Relaxed surfaces of K2AsSe3 (C2/m)

Miller indices refer to the conventional cell with roughly a = 7.9 Å, b = 13.1 Å, c = 8.8 Å, beta = 106.8°. A slab's termination, or an adsorbate's site, needn't be the most stable one. Unless it was free, the lattice is the bulk crystal's, which may come from another functional.

A (110) slab (4 As, 8 K and 12 Se atoms), relaxed in r2SCAN+rVV10:
24
Lattice="7.4048 0 0 -1.2765 8.4544 0 0 0 26.8081" pbc="T T F"
Se 4.953 7.94 7.691
K 1.74 1.108 7.974
Se 4.13 3.171 8.939
K 6.592 5.338 8.852
As 4.084 8.02 9.799
Se 1.859 7.38 9.873
Se 0.22 2.645 10.386
As 5.395 2.028 10.483
Se 5.309 6.883 11.397
K 2.714 4.69 11.488
K 1.694 0.42 12.405
Se 4.545 2.124 12.62
Se 1.583 6.33 14.188
K 4.435 8.035 14.403
K 3.414 3.764 15.32
Se 0.82 1.572 15.411
As 0.733 6.426 16.325
Se 5.909 5.81 16.422
Se 4.269 1.074 16.935
As 2.045 0.435 17.009
Se 1.998 5.284 17.869
K -0.464 3.116 17.956
K 4.388 7.346 18.834
Se 1.175 0.515 19.117

A (010) slab (4 As, 8 K and 12 Se atoms), relaxed in r2SCAN+rVV10:
24
Lattice="7.8271 0 0 -2.4153 8.202 0 0 0 26.6903" pbc="T T F"
K -1.208 4.101 7.992
Se 1.133 1.852 8.201
Se 4.279 6.35 8.201
K 3.914 0 8.361
As 0.069 1.27 10.136
As 5.342 6.932 10.136
Se 5.693 1.998 10.234
Se -0.281 6.203 10.234
Se 1.204 1.878 12.046
Se 4.208 6.324 12.046
K 3.914 0 12.267
K -1.208 4.101 12.631
K 2.706 4.101 14.06
K 0 0 14.423
Se 5.117 1.878 14.644
Se 0.294 6.324 14.644
Se 1.779 1.998 16.456
Se 3.633 6.203 16.456
As 3.983 1.27 16.554
As 1.429 6.932 16.554
K 0 0 18.329
Se 5.046 1.852 18.489
Se 0.366 6.35 18.489
K 2.706 4.101 18.698

A (33-1) slab (10 As, 20 K and 30 Se atoms), relaxed in r2SCAN+rVV10 with the first 24 atoms held:
60
Lattice="7.4048 0 0 0.3071 24.6108 0 0 0 26.9775" pbc="T T F"
Se 0.645 14.389 12.022
Se 5.92 18.287 12.139
K 3.486 4.121 12.209
K 5.737 0.021 12.313
Se 3.036 10.087 12.334
Se 5.952 6.364 12.429
As 0.77 6.945 12.372
As 0.814 9.507 12.391
K 3.252 16.431 12.451
K 5.502 12.331 12.554
Se 3.376 22.775 12.624
Se 0.939 2.063 12.741
Se 1.922 6.23 14.237
Se 7.197 10.128 14.353
K 5.07 20.572 14.423
Se 4.313 1.928 14.548
K 7.321 16.472 14.527
As 2.09 1.348 14.606
Se 7.536 22.816 14.644
As 2.353 23.396 14.586
K 4.528 8.272 14.665
K 6.779 4.172 14.769
Se 4.652 14.616 14.839
Se 2.522 18.514 14.955
K 0.716 20.547 7.899
K 3.249 16.201 7.962
Se 3.358 22.614 8.097
Se 0.447 14.448 8.161
Se 5.727 18.352 8.311
As 5.321 23.76 8.606
Se 4.656 1.25 9.478
K 2.089 12.272 10.01
Se 1.728 18.227 10.014
Se 6.732 22.51 10.002
As 6.904 15.08 10.133
K 1.636 0.076 10.157
K 4.517 8.096 10.165
As 6.9 17.642 10.16
Se 4.673 14.478 10.256
Se 1.749 6.299 10.418
K 4.173 20.456 10.399
Se 7.063 10.201 10.527
Se 3.509 22.702 16.45
Se 1.111 1.994 16.559
K 6.4 12.447 16.579
Se 5.899 18.425 16.721
K 5.748 0.196 16.813
K 1.225 8.216 16.82
As 3.672 15.261 16.818
As 3.668 17.823 16.844
Se 3.84 10.394 16.975
Se 1.44 14.677 16.963
K 1.078 20.632 16.967
Se 5.609 7.042 17.5
As 5.251 9.143 18.371
Se 4.845 14.551 18.667
Se 2.721 18.455 18.817
Se 7.214 10.289 18.88
K 7.324 16.702 19.016
K 2.451 12.356 19.078

A (001) slab (4 As, 8 K and 12 Se atoms), relaxed in r2SCAN+rVV10:
24
Lattice="7.4048 0 0 -3.2681 6.6446 0 0 0 31.9639" pbc="T T F"
K 1.178 5.907 8.165
Se -0.005 3.587 9.949
Se 3.657 4.832 9.852
Se 2.81 1.067 10.11
As 2.178 3.219 10.597
K 5.9 1.033 11.532
K -1.475 5.47 12.227
As 2.232 3.307 13.152
Se 4.438 2.94 13.719
Se 1.492 5.402 13.756
Se 0.857 1.596 13.876
K 3.381 0.913 16.008
K -0.521 3.681 15.956
Se 2.003 2.998 18.088
Se 5.827 1.654 18.245
Se -1.899 5.837 18.208
As 0.628 1.287 18.812
K 1.068 5.769 19.737
K 4.365 3.561 20.432
As 0.682 1.375 21.367
Se 0.05 3.528 21.854
Se 2.865 1.007 22.015
Se 3.34 6.407 22.112
K -1.586 5.332 23.798
